Relaxed structures from a DFT study of the etch step HCl(g) → Cl (on 3 Ag) + H (on 3 Ag) (HCl breaking its H-Cl bond) on bare Ag(111)

They can include metastable forms and reference structures, such as a clean host or a free molecule. Learned potentials proposed many of the starting structures, and made any amorphous part.

A slab (Ag64ClH), relaxed in r2SCAN+rVV10 with the first 32 atoms held:
66
Lattice="11.5303 0 0 -5.7651 9.9855 0 0 0 22.5" pbc="T T F"
Ag 0 1.664 6
Ag 2.883 1.664 6
Ag 5.765 1.664 6
Ag 8.648 1.664 6
Ag -1.441 4.161 6
Ag 1.441 4.161 6
Ag 4.324 4.161 6
Ag 7.206 4.161 6
Ag -2.883 6.657 6
Ag 0 6.657 6
Ag 2.883 6.657 6
Ag 5.765 6.657 6
Ag -4.324 9.153 6
Ag -1.441 9.153 6
Ag 1.441 9.153 6
Ag 4.324 9.153 6
Ag 1.441 0.832 8.354
Ag 4.324 0.832 8.354
Ag 7.206 0.832 8.354
Ag 10.089 0.832 8.354
Ag 0 3.329 8.354
Ag 2.883 3.329 8.354
Ag 5.765 3.329 8.354
Ag 8.648 3.329 8.354
Ag -1.441 5.825 8.354
Ag 1.441 5.825 8.354
Ag 4.324 5.825 8.354
Ag 7.206 5.825 8.354
Ag -2.883 8.321 8.354
Ag 0 8.321 8.354
Ag 2.883 8.321 8.354
Ag 5.765 8.321 8.354
Ag 2.875 0.004 10.693
Ag 5.758 0.004 10.693
Ag 8.642 0.002 10.694
Ag 11.523 0.005 10.693
Ag 1.435 2.5 10.693
Ag 4.317 2.499 10.694
Ag 7.199 2.5 10.695
Ag 10.08 2.499 10.693
Ag -0.006 4.993 10.693
Ag 2.876 4.996 10.694
Ag 5.759 4.997 10.694
Ag 8.64 4.997 10.696
Ag -1.449 7.492 10.691
Ag 1.436 7.491 10.692
Ag 4.319 7.493 10.694
Ag 7.2 7.493 10.694
Ag -0.008 1.668 13.037
Ag 2.875 1.667 13.038
Ag 5.757 1.668 13.04
Ag 8.641 1.666 13.039
Ag -1.449 4.162 13.041
Ag 1.435 4.164 13.038
Ag 4.317 4.164 13.038
Ag 7.199 4.163 13.039
Ag -2.89 6.66 13.041
Ag -0.008 6.658 13.034
Ag 2.877 6.66 13.037
Ag 5.76 6.66 13.035
Ag -4.332 9.156 13.038
Ag -1.452 9.155 13.033
Ag 1.435 9.157 13.036
Ag 4.317 9.157 13.036
H -0.049 8.264 15.138
Cl 0.105 8.425 16.422
